Relaxed point defects in Li2CdSiTe2S2 (C2)

Each is one defect in a periodic cell, named by the atoms that it adds and removes. Nearby atoms may have rearranged, and its site needn't be the most stable one. Unless it was free, the lattice is the bulk crystal's, which may come from another functional.

Cd in place of one Si atom (Cd7Li12S12Si5Te12, charge -2), relaxed in r2SCAN:
48
Lattice="-4.0656 8.8457 -5.3021 4.0656 8.8457 5.3021 4.7862 0 -10.476" pbc="T T T"
S 1.632 10.442 -13.762
Li 2.309 5.925 -12.1
Li 2.356 11.879 -12.122
Te 0.534 7.6 -11.069
Cd 4.724 14.837 -10.535
Cd 4.617 8.892 -10.444
Te 2.79 4.655 -9.71
Te 2.596 10.683 -9.635
Li 0.73 8.848 -8.75
S 5.268 7.321 -8.48
S -1.189 10.356 -8.526
S 5.288 13.303 -8.478
Cd 3.592 0.361 -7.855
Si 3.59 6.153 -7.857
Si 3.591 12.17 -7.857
S 1.913 7.321 -7.233
S 1.893 13.303 -7.237
Li 6.452 8.848 -6.963
Li -0.04 11.854 -6.965
Li -0.044 5.918 -6.936
Te -1.941 7.692 -6.119
Te 4.586 10.683 -6.078
Te 4.391 4.655 -6.003
Cd 2.204 2.951 -5.337
Cd 2.564 8.892 -5.27
Cd 2.456 14.836 -5.178
Te 6.652 7.6 -4.643
Te 0.443 10.618 -4.538
Te 0.243 4.802 -4.428
Li -1.487 8.911 -3.696
Li 4.873 5.926 -3.614
Li 4.826 11.879 -3.591
S 2.919 7.376 -3.205
S 2.892 13.232 -3.16
Si 1.197 0.353 -2.62
Si 1.197 6.261 -2.619
Si 1.197 12.071 -2.619
S -0.497 13.232 -2.077
S -0.525 7.377 -2.033
S 5.55 10.443 -1.951
Li 3.883 8.909 -1.544
Te 2.151 4.801 -0.81
Te 1.954 10.617 -0.7
Cd 0.191 2.951 0.099
Te 4.334 7.692 0.881
Li 2.438 5.917 1.698
Li 2.434 11.853 1.726
S 3.584 10.356 3.288

Cd in place of one Si atom (Cd7Li12S12Si5Te12, charge -1, atomic moments summing to 0.6 μB), relaxed in r2SCAN:
48
Lattice="-4.0656 8.8457 -5.3021 4.0656 8.8457 5.3021 4.7862 0 -10.476" pbc="T T T"
S 1.575 10.391 -13.776
Li 2.364 5.901 -12.173
Li 2.38 11.838 -12.151
Te 0.563 7.536 -11.005
Cd 4.626 8.932 -10.479
Te 2.737 4.694 -9.654
Te 2.598 10.696 -9.638
Li 0.751 8.872 -8.703
S 5.267 7.361 -8.52
S -1.181 10.351 -8.539
S 5.287 13.315 -8.491
Cd 3.591 0.234 -7.857
Si 3.59 6.236 -7.857
Si 3.591 12.185 -7.857
S 1.914 7.362 -7.193
S 1.894 13.315 -7.223
Li 6.431 8.872 -7.01
Li -0.04 11.852 -6.965
Li -0.034 5.926 -6.941
Te 4.444 4.694 -6.061
Te -1.932 7.701 -6.12
Te 4.585 10.698 -6.075
Cd 2.22 2.961 -5.33
Cd 2.557 8.932 -5.234
Cd 2.415 14.826 -5.142
Te 6.619 7.536 -4.709
Te 0.423 10.633 -4.529
Te 0.252 4.799 -4.438
Li -1.485 8.906 -3.698
Li 4.802 11.838 -3.562
Li 4.818 5.901 -3.543
S 2.92 7.376 -3.198
S 2.9 13.232 -3.154
Si 1.198 0.358 -2.619
Si 1.197 6.257 -2.619
Si 1.197 12.083 -2.619
S -0.505 13.233 -2.083
S -0.524 7.376 -2.04
S 5.607 10.391 -1.937
Li 3.881 8.906 -1.54
Te 2.141 4.799 -0.8
Te 1.973 10.634 -0.709
Cd -0.02 14.827 -0.094
Cd 0.175 2.961 0.093
Te 4.326 7.702 0.883
Li 2.429 5.925 1.704
Li 2.434 11.852 1.728
S 3.577 10.351 3.301

Si in place of one S atom (Cd6Li12S11Si7Te12, charge -2), loosely relaxed in r2SCAN:
48
Lattice="-4.0656 8.8457 -5.3021 4.0656 8.8457 5.3021 4.7862 0 -10.476" pbc="T T T"
Si 1.604 10.19 -13.465
Li 2.251 5.981 -12.121
Li 2.347 12.099 -12.058
Te 0.297 7.6 -11.232
Cd 4.666 8.906 -10.527
Cd 4.77 14.908 -10.446
Cd 4.949 2.806 -10.055
Te 2.65 10.74 -9.76
Te 2.726 4.769 -9.683
Li 0.754 8.91 -8.928
S -1.2 10.323 -8.593
S 5.27 7.392 -8.468
S 5.29 13.29 -8.454
Si 3.549 6.271 -7.866
Si 3.588 12.123 -7.863
Si 3.688 0.405 -7.82
S 1.87 7.461 -7.286
S 1.854 13.218 -7.255
Li -0.003 5.931 -7.038
Li -0.101 11.803 -6.981
Li 6.479 8.846 -6.863
Te -1.928 7.662 -6.219
Te 4.404 4.854 -5.962
Te 4.572 10.658 -6.048
Cd 2.346 2.974 -5.373
Cd 2.47 8.957 -5.247
Cd 2.325 14.744 -5.186
Te 0.282 4.778 -4.52
Te 0.341 10.652 -4.499
Te 6.705 7.702 -4.366
Li -1.385 8.696 -3.768
Li 4.925 11.806 -3.56
Li 4.844 5.968 -3.49
S 2.891 7.393 -3.217
S 2.931 13.171 -3.207
Si 1.151 0.351 -2.671
Si 1.214 6.199 -2.633
Si 1.183 12.109 -2.612
S -0.512 7.305 -2.05
S 5.842 10.243 -1.983
S -0.458 13.341 -2.047
Li 3.935 8.871 -1.597
Te 2.083 4.713 -0.832
Te 2.034 10.636 -0.745
Te 4.277 7.679 0.83
Li 2.369 5.883 1.634
Li 2.467 11.859 1.722
S 3.568 10.339 3.268

Si in place of one S atom (Cd6Li12S11Si7Te12, charge -1, atomic moments summing to 0.4 μB), loosely relaxed in r2SCAN:
48
Lattice="-4.0656 8.8457 -5.3021 4.0656 8.8457 5.3021 4.7862 0 -10.476" pbc="T T T"
Si 1.375 10.311 -13.686
Li 2.272 6.013 -12.19
Li 2.56 11.895 -12.062
Te 0.313 7.658 -11.308
Cd 4.754 8.893 -10.454
Cd 4.774 14.888 -10.445
Cd 4.815 2.924 -10.321
Te 2.662 4.821 -9.759
Te 2.677 10.651 -9.678
Li 0.749 8.848 -8.891
S -1.185 10.305 -8.556
S 5.286 13.286 -8.457
S 5.283 7.347 -8.43
Si 3.526 0.347 -7.871
Si 3.552 6.214 -7.882
Si 3.591 12.13 -7.849
S 1.88 7.391 -7.25
S 1.867 13.236 -7.258
Li -0.082 11.814 -6.974
Li -0.087 6.003 -6.91
Li 6.452 8.865 -6.879
Te 4.463 4.668 -6.089
Te -1.981 7.785 -6.041
Te 4.566 10.673 -6.034
Cd 2.316 2.951 -5.319
Cd 2.476 8.932 -5.251
Cd 2.362 14.767 -5.197
Te 0.288 4.771 -4.485
Te 0.401 10.696 -4.488
Te 6.656 7.666 -4.419
Li 4.82 5.85 -3.601
Li -1.324 8.9 -3.553
Li 4.915 11.846 -3.561
S 2.923 7.35 -3.246
S 2.971 13.256 -3.168
Si 1.157 0.359 -2.624
Si 1.226 6.209 -2.629
Si 1.25 12.141 -2.607
S -0.478 7.335 -2.007
S 5.784 10.241 -1.977
S -0.422 13.331 -2.033
Li 3.918 8.81 -1.581
Te 2.102 4.733 -0.823
Te 2.072 10.642 -0.752
Te 4.309 7.662 0.892
Li 2.388 5.874 1.665
Li 2.446 11.872 1.684
S 3.533 10.358 3.216

Si in place of one Te atom (Cd6Li12S12Si7Te11, charge -2), relaxed in r2SCAN:
48
Lattice="-4.0656 8.8457 -5.3021 4.0656 8.8457 5.3021 4.7862 0 -10.476" pbc="T T T"
S 1.245 10.297 -13.776
Li 2.315 5.906 -12.165
Li 2.168 11.93 -12.194
Te 0.425 7.692 -11.35
Cd 4.741 8.933 -10.485
Cd 4.646 14.756 -10.505
Cd 4.72 3.045 -10.443
Te 2.692 4.818 -9.675
Te 2.641 10.675 -9.729
Li 0.752 8.877 -8.866
S 5.278 7.463 -8.493
S -1.187 10.313 -8.547
S 5.273 13.23 -8.465
Si 3.56 0.343 -7.894
Si 3.56 12.099 -7.859
Si 3.708 6.182 -7.673
S 1.866 7.362 -7.32
S 1.86 13.241 -7.252
Li -0.117 11.811 -6.95
Li -0.03 5.935 -6.88
Li 6.381 8.833 -6.85
Si 4.805 5.004 -6.082
Te -2.029 7.649 -6.082
Te 4.479 10.632 -6.014
Cd 2.945 3.39 -5.403
Cd 2.398 8.8 -5.292
Cd 2.404 14.799 -5.235
Te 0.334 10.614 -4.486
Te 0.376 4.712 -4.443
Te 6.618 7.637 -4.36
Li -1.611 8.879 -3.655
Li 4.703 5.805 -3.644
Li 4.938 11.832 -3.55
S 2.884 7.378 -3.158
S 2.947 13.237 -3.21
Si 1.203 0.333 -2.633
Si 1.167 6.234 -2.616
Si 1.24 12.085 -2.638
S -0.496 13.166 -2.052
S -0.55 7.373 -2.042
S 5.992 10.362 -1.91
Li 4.086 8.88 -1.585
Te 2.118 10.625 -0.779
Te 2.08 4.774 -0.748
Te 4.326 7.631 0.888
Li 2.49 11.836 1.685
Li 2.269 5.869 1.829
S 3.542 10.291 3.291

Si in place of one Li atom (Cd6Li11S12Si7Te12, charge +3), loosely relaxed in r2SCAN:
48
Lattice="-4.0656 8.8457 -5.3021 4.0656 8.8457 5.3021 4.7862 0 -10.476" pbc="T T T"
S 1.554 10.139 -13.788
Si -0.364 8.993 -13.133
Li 2.306 5.884 -12.219
Li 2.358 11.854 -12.128
Te 0.506 7.624 -11.258
Cd 4.652 9.086 -10.373
Cd 4.62 14.656 -10.373
Te 2.683 4.706 -9.73
Te 2.541 10.736 -9.658
Li 0.733 8.902 -8.841
S 5.224 7.424 -8.525
S -1.153 10.371 -8.453
S 5.263 13.2 -8.418
Si 3.562 6.234 -7.93
Si 3.512 12.137 -7.804
S 1.804 7.309 -7.364
S 1.817 13.293 -7.2
Li -0.013 5.807 -6.962
Li -0.247 12.039 -6.998
Li 6.356 8.88 -6.895
Te 4.536 4.818 -6.083
Te -1.987 7.668 -6.022
Te 4.471 10.663 -6.007
Cd 2.497 8.826 -5.462
Cd 2.507 3.048 -5.245
Cd 2.398 14.811 -5.206
Te 0.278 10.642 -4.564
Te 0.263 4.7 -4.501
Te 6.761 7.693 -4.404
Si -1.479 8.946 -3.882
Li 4.799 5.934 -3.547
Li 4.878 11.76 -3.524
S 2.872 7.482 -3.33
S 2.867 13.161 -3.226
Si 1.18 6.333 -2.848
Si 1.184 0.448 -2.613
Si 1.192 12.103 -2.499
S -0.689 7.602 -2.318
S 6.205 10.318 -1.991
S -0.517 13.251 -2.035
Li 4.185 8.872 -1.639
Te 2.003 5.072 -0.838
Te 2.105 10.543 -0.781
Cd 0.049 3.19 -0.136
Te 4.391 7.713 0.958
Li 2.403 11.769 1.71
Li 2.392 6.015 1.765
S 3.546 10.337 3.364

Si in place of one Cd atom (Cd5Li12S12Si7Te12, charge +2), loosely relaxed in r2SCAN:
48
Lattice="-4.0656 8.8457 -5.3021 4.0656 8.8457 5.3021 4.7862 0 -10.476" pbc="T T T"
S 1.164 10.511 -14.056
Li 2.276 5.947 -12.223
Li 2.442 11.852 -12.225
Te 0.46 7.884 -11.459
Te 2.849 4.521 -9.846
Te 2.64 10.692 -9.708
Li 0.806 8.878 -8.843
S 5.328 7.329 -8.52
S -1.11 10.365 -8.445
S 5.236 13.278 -8.429
Si 3.487 0.397 -8.017
Si 3.694 6.141 -7.897
Si 3.522 12.152 -7.843
S 1.917 7.191 -7.395
S 1.849 13.334 -7.212
Li -0.061 5.873 -6.885
Li 6.369 8.897 -6.932
Li 0.028 11.79 -6.819
Te 4.541 4.672 -6.066
Te 4.423 10.578 -6.077
Te -1.904 7.714 -5.978
Cd 2.396 2.993 -5.238
Cd 2.397 8.727 -5.236
Cd 2.396 14.961 -5.238
Te 6.699 7.714 -4.497
Te 0.251 4.674 -4.411
Te 0.368 10.578 -4.398
Li 4.764 11.79 -3.656
Li 4.854 5.873 -3.591
Li -1.581 8.9 -3.544
S 2.943 13.334 -3.263
S 2.875 7.189 -3.079
Si 1.097 6.141 -2.576
Si 1.27 12.152 -2.631
Si 1.305 0.399 -2.456
S -0.537 7.33 -1.956
S 5.902 10.366 -2.031
S -0.443 13.279 -2.046
Li 3.986 8.879 -1.633
Te 2.153 10.69 -0.766
Te 1.944 4.523 -0.628
Si 0.003 2.968 -0.002
Cd 0.002 8.994 0
Cd 0.004 14.801 0.001
Te 4.332 7.886 0.984
Li 2.516 5.948 1.748
Li 2.351 11.852 1.75
S 3.625 10.51 3.579

One interstitial Li atom (Cd16Li33S32Si16Te32, charge +1), relaxed in r2SCAN:
129
Lattice="15.3104 0 -5.1097 4.7862 11.7942 -10.476 -4.7862 11.7942 10.476" pbc="T T T"
S 17.204 13.249 -12.357
Li 15.281 11.807 -12.037
Te 13.358 13.572 -11.181
Cd 11.219 11.856 -10.402
Cd 17.698 8.918 -10.34
Te 15.587 10.653 -9.565
Te 9.124 13.597 -9.625
Te 15.589 16.543 -9.569
Li 7.237 11.81 -8.79
Li 13.706 8.872 -8.731
Li 13.699 14.773 -8.714
S 5.301 13.251 -8.452
S 11.765 10.306 -8.397
S 11.756 16.196 -8.383
Si 10.057 9.183 -7.8
Si 3.6 12.116 -7.85
Si 10.046 15.065 -7.785
S 8.351 10.304 -7.192
S 8.344 16.207 -7.196
S 14.806 7.37 -7.135
S 14.802 13.26 -7.136
S 14.802 19.15 -7.135
Li 6.399 8.885 -6.889
Li 6.414 14.762 -6.872
Li 12.897 5.911 -6.82
Li 12.871 11.819 -6.81
Li 12.87 17.708 -6.802
Te 11.021 7.722 -5.967
Te 4.506 10.638 -6.016
Te 10.966 13.583 -5.958
Te 4.505 16.53 -6.027
Te 10.959 19.476 -5.962
Li 8.853 3.162 -5.174
Cd 8.846 6.188 -5.167
Cd 8.846 11.87 -5.167
Cd 2.397 14.811 -5.22
Cd 8.846 17.75 -5.167
Cd 15.304 8.918 -5.103
Cd 15.295 14.811 -5.114
Te 6.677 7.739 -4.382
Te 6.732 13.598 -4.392
Te 6.739 19.493 -4.389
Te 13.198 4.762 -4.341
Te 13.192 10.655 -4.333
Te 13.193 16.547 -4.324
Te 13.198 22.433 -4.315
Li 4.842 11.82 -3.552
Li 4.844 17.708 -3.561
Li 4.816 5.913 -3.543
Li 11.315 8.885 -3.473
Li 11.3 14.763 -3.491
Li 11.312 20.644 -3.492
Li 11.386 2.975 -3.445
S 9.311 4.383 -3.197
S 2.901 7.362 -3.209
S 9.356 10.295 -3.153
S 2.905 13.251 -3.209
S 2.907 19.142 -3.21
S 9.363 16.199 -3.148
S 9.373 22.08 -3.121
Si 1.197 6.227 -2.615
Si 1.196 12.121 -2.615
Si 7.657 15.065 -2.556
Si 1.197 18.015 -2.616
Si 7.605 3.248 -2.49
Si 7.647 9.183 -2.54
Si 14.104 12.117 -2.491
Si 7.651 20.947 -2.541
S 5.952 16.204 -1.962
S 5.952 22.097 -1.955
S 5.923 4.406 -1.941
S 12.408 7.357 -1.898
S 5.943 10.315 -1.947
S 12.407 13.26 -1.892
S 12.415 19.155 -1.889
Li 3.977 2.964 -1.614
Li 10.493 5.906 -1.581
Li 4.007 8.873 -1.63
Li 10.477 11.811 -1.573
Li 4.015 14.773 -1.649
Li 10.485 17.708 -1.577
Li 4.017 20.644 -1.621
Te 2.104 4.747 -0.779
Te 2.11 10.639 -0.785
Te 2.109 16.528 -0.782
Te 2.115 22.425 -0.784
Te 8.564 7.662 -0.739
Te 8.574 13.582 -0.725
Te 8.581 19.476 -0.714
Cd 0.003 3.012 0.008
Cd 6.462 17.763 0.043
Cd 0.001 20.695 0.002
Cd 6.445 5.969 0.099
Cd 12.905 8.901 0.14
Cd 6.474 11.856 0.069
Cd 12.903 14.807 0.135
Te 4.33 7.697 0.839
Te 4.339 13.587 0.83
Te 10.797 10.647 0.909
Te 10.807 16.558 0.906
Te 4.348 19.471 0.865
Li 2.443 5.914 1.691
Li 8.911 8.85 1.734
Li 2.432 11.808 1.674
Li 8.951 14.757 1.728
Li 2.435 17.7 1.694
S 0.507 7.353 2.021
S 0.504 13.243 2.013
S 0.514 19.144 2.03
S 6.97 10.294 2.087
S 6.999 16.19 2.072
Si -1.195 6.221 2.623
Si 5.312 15.041 2.625
Si -1.198 18.016 2.622
Si 5.266 9.153 2.676
S 3.549 10.294 3.252
S 10.02 13.256 3.344
S 3.611 16.184 3.328
Li 1.615 8.851 3.604
Li 1.543 14.772 3.558
Li 8.152 11.745 3.666
Te -0.287 10.624 4.442
Te 6.193 13.532 4.501
Te -0.285 16.541 4.467
Cd 4.059 11.733 5.309
Te 1.932 13.547 6.101
Li -0.011 11.746 6.924
S -1.884 13.249 7.264
Si -3.589 12.11 7.86

Cd in place of one Li atom (Cd17Li31S32Si16Te32, charge +1), relaxed in r2SCAN:
128
Lattice="15.3104 0 -5.1097 4.7862 11.7942 -10.476 -4.7862 11.7942 10.476" pbc="T T T"
S 17.222 13.262 -12.376
Li 15.284 11.811 -12.061
Te 13.404 13.611 -11.212
Cd 11.359 11.824 -10.463
Cd 17.69 8.906 -10.34
Te 9.283 13.684 -9.737
Te 15.591 10.657 -9.575
Te 15.585 16.546 -9.581
Cd 7.34 11.828 -8.972
Li 13.703 8.873 -8.733
Li 13.707 14.769 -8.727
S 11.751 10.315 -8.394
S 5.284 13.296 -8.438
S 11.763 16.205 -8.386
Si 10.06 9.158 -7.815
Si 3.585 12.086 -7.84
Si 10.069 15.091 -7.754
Si 16.506 6.23 -7.735
Si 16.502 18.004 -7.737
S 8.335 10.295 -7.153
S 8.345 16.199 -7.203
S 14.783 19.136 -7.16
S 14.804 7.366 -7.136
S 14.805 13.263 -7.136
Li 6.382 8.833 -6.865
Li 12.866 5.932 -6.818
Li 12.888 11.813 -6.81
Li 6.403 14.797 -6.825
Li 12.859 17.707 -6.796
Te 10.949 7.701 -5.963
Te 4.516 10.626 -6.016
Te 10.96 13.564 -5.964
Te 4.492 16.544 -6.027
Te 10.959 19.481 -5.957
Cd 8.838 5.961 -5.177
Cd 2.392 14.813 -5.22
Cd 8.847 17.762 -5.158
Cd 15.291 3.075 -5.141
Cd 15.306 8.922 -5.108
Cd 8.833 11.9 -5.101
Cd 15.195 20.604 -5.078
Te 6.739 7.704 -4.391
Te 6.71 13.608 -4.378
Te 6.727 19.49 -4.401
Te 13.179 4.765 -4.336
Te 13.191 10.654 -4.335
Te 13.192 16.538 -4.324
Te 13.191 22.446 -4.331
Li 4.849 5.931 -3.56
Li 4.836 17.707 -3.558
Li 11.302 2.967 -3.496
Li 11.307 8.878 -3.494
Li 4.834 11.811 -3.539
Li 11.299 14.762 -3.488
Li 11.293 20.653 -3.487
S 9.372 4.414 -3.163
S 2.907 7.358 -3.214
S 2.905 13.251 -3.213
S 9.359 16.196 -3.15
S 2.894 19.145 -3.225
S 9.363 22.098 -3.156
S 9.365 10.301 -3.145
Si 7.666 3.284 -2.566
Si 1.197 12.121 -2.618
Si 7.662 20.955 -2.569
Si 14.112 6.232 -2.497
Si 7.653 9.171 -2.548
Si 14.111 12.119 -2.493
Si 7.65 15.074 -2.542
Si 14.1 17.991 -2.471
S 5.969 4.429 -1.963
S 5.952 10.309 -1.957
S 5.944 16.213 -1.956
S 5.957 22.105 -1.981
S 12.406 7.365 -1.907
S 12.404 13.254 -1.897
S 12.406 19.151 -1.891
Li 4.001 3.032 -1.736
Li 4.089 20.601 -1.667
Li 10.478 5.921 -1.579
Li 4.015 8.871 -1.631
Li 10.471 11.82 -1.572
Li 4.016 14.761 -1.629
Li 10.468 17.71 -1.565
Te 2.041 22.279 -0.894
Te 2.122 4.755 -0.787
Te 2.111 10.639 -0.788
Te 2.107 16.531 -0.793
Te 8.58 7.69 -0.725
Te 8.565 13.584 -0.719
Te 8.562 19.485 -0.722
Cd -0.003 14.804 0.008
Cd 6.459 5.985 0.065
Cd 12.916 8.908 0.118
Cd 6.446 11.862 0.073
Cd 12.899 14.806 0.123
Cd 6.456 17.753 0.071
Te 4.343 7.703 0.847
Te 4.338 13.599 0.848
Te 4.323 19.497 0.839
Te 10.788 10.637 0.899
Te 10.798 16.542 0.915
Li 2.451 5.931 1.684
Li 8.889 8.862 1.741
Li 2.448 11.815 1.682
Li 8.897 14.766 1.748
Li 2.444 17.692 1.678
S 0.509 7.358 2.015
S 0.509 13.249 2.025
S 0.504 19.118 2.04
S 6.966 10.302 2.09
S 6.964 16.207 2.093
Si 5.259 9.172 2.687
Si 11.693 12.13 2.712
Si 5.258 15.068 2.684
S 3.555 10.31 3.278
S 3.554 16.207 3.276
S 10.009 13.254 3.358
Li 1.623 8.868 3.596
Li 1.625 14.759 3.6
Li 8.063 11.818 3.661
Te -0.284 10.632 4.444
Te 6.172 13.587 4.517
Te -0.284 16.517 4.467
Cd 4.057 11.862 5.3
Te 1.952 13.604 6.083
Li 0.065 11.816 6.896
S -1.89 13.232 7.264

Li in place of one Cd atom (Cd15Li33S32Si16Te32, charge -1), relaxed in r2SCAN:
128
Lattice="15.3104 0 -5.1097 4.7862 11.7942 -10.476 -4.7862 11.7942 10.476" pbc="T T T"
S 17.198 13.255 -12.357
Li 15.268 11.828 -12.044
Te 13.351 13.585 -11.194
Cd 11.224 11.875 -10.403
Te 15.583 10.666 -9.566
Te 9.114 13.605 -9.642
Te 15.591 16.554 -9.564
Li 7.186 11.842 -8.795
Li 13.696 8.883 -8.73
Li 13.689 14.778 -8.733
S 5.274 13.277 -8.468
S 11.752 10.314 -8.387
S 11.742 16.206 -8.387
Si 10.049 9.175 -7.785
Si 3.62 12.146 -7.847
Si 10.029 15.071 -7.801
S 14.813 7.389 -7.157
S 8.339 10.317 -7.208
S 8.325 16.212 -7.211
S 14.8 13.271 -7.135
S 14.801 19.164 -7.128
Li 6.4 8.88 -6.862
Li 6.355 14.779 -6.904
Li 12.923 5.901 -6.757
Li 12.864 11.828 -6.807
Li 12.86 17.724 -6.812
Te 10.982 7.687 -5.965
Te 4.494 10.636 -6.008
Te 10.948 13.592 -5.963
Te 4.496 16.574 -6.004
Te 10.953 19.486 -5.955
Cd 8.877 5.962 -5.156
Cd 2.389 8.922 -5.228
Cd 8.831 11.864 -5.173
Cd 2.4 14.82 -5.245
Cd 8.831 17.757 -5.185
Cd 15.304 8.89 -5.103
Cd 15.306 14.814 -5.103
Cd 15.305 20.734 -5.102
Te 6.748 7.693 -4.393
Te 6.733 13.618 -4.399
Te 6.734 19.506 -4.39
Te 13.267 4.743 -4.319
Te 13.204 10.661 -4.332
Te 13.196 16.556 -4.333
Te 13.197 22.456 -4.311
Li 4.844 11.826 -3.554
Li 11.372 3.016 -3.487
Li 4.827 5.929 -3.545
Li 11.31 8.875 -3.496
Li 11.301 14.776 -3.497
Li 4.841 17.727 -3.546
Li 11.311 20.678 -3.495
S 2.911 7.385 -3.223
S 9.361 10.306 -3.151
S 2.902 13.264 -3.206
S 9.359 16.211 -3.154
S 2.902 19.159 -3.202
S 9.373 4.396 -3.142
S 9.364 22.105 -3.146
Si 7.655 3.276 -2.552
Si 1.221 6.227 -2.593
Si 7.655 9.169 -2.552
Si 1.196 12.129 -2.614
Si 7.656 15.074 -2.551
Si 1.194 18.026 -2.613
Si 7.655 20.974 -2.551
Si 14.09 6.227 -2.51
S 5.943 4.406 -1.966
S 5.955 10.314 -1.955
S 5.957 16.219 -1.951
S 5.951 22.113 -1.96
S 12.406 7.394 -1.882
S 12.413 13.273 -1.9
S 12.413 19.166 -1.904
Li 3.947 3.021 -1.635
Li 10.496 5.927 -1.581
Li 4.011 8.876 -1.627
Li 10.477 11.825 -1.569
Li 4.02 14.776 -1.627
Li 10.48 17.726 -1.577
Li 4.008 20.679 -1.628
Te 2.036 4.73 -0.791
Te 2.101 10.646 -0.778
Te 2.11 16.541 -0.779
Te 2.108 22.442 -0.798
Te 8.558 7.675 -0.723
Te 8.574 13.601 -0.714
Te 8.572 19.491 -0.721
Li -0.002 2.867 0.004
Cd 6.425 5.96 0.062
Cd 12.912 8.922 0.133
Cd 6.468 11.864 0.078
Cd 6.469 17.757 0.091
Cd 12.899 14.819 0.151
Te 4.353 19.501 0.843
Te 4.327 7.701 0.852
Te 10.813 10.651 0.897
Te 4.358 13.608 0.851
Te 10.809 16.587 0.894
Li 2.398 5.904 1.635
Li 8.92 8.879 1.737
Li 2.457 11.829 1.683
Li 2.461 17.724 1.688
Li 8.966 14.776 1.78
S 0.516 13.263 2.029
S 0.515 19.155 2.022
S 0.502 7.382 2.051
S 6.977 10.31 2.103
S 6.991 16.202 2.105
Si -1.195 12.129 2.622
Si -1.194 18.025 2.62
Si 5.263 9.175 2.681
Si 11.69 12.145 2.746
Si 5.282 15.072 2.699
S 3.564 10.321 3.281
S 3.574 16.214 3.282
S 10.038 13.283 3.364
Li 1.623 8.884 3.607
Li 1.632 14.779 3.61
Li 8.133 11.842 3.676
Te -0.277 10.652 4.456
Te 6.19 13.589 4.529
Te -0.287 16.538 4.452
Cd 4.074 11.875 5.308
Te 1.953 13.599 6.081
Li 0.052 11.829 6.922
S -1.884 13.248 7.254
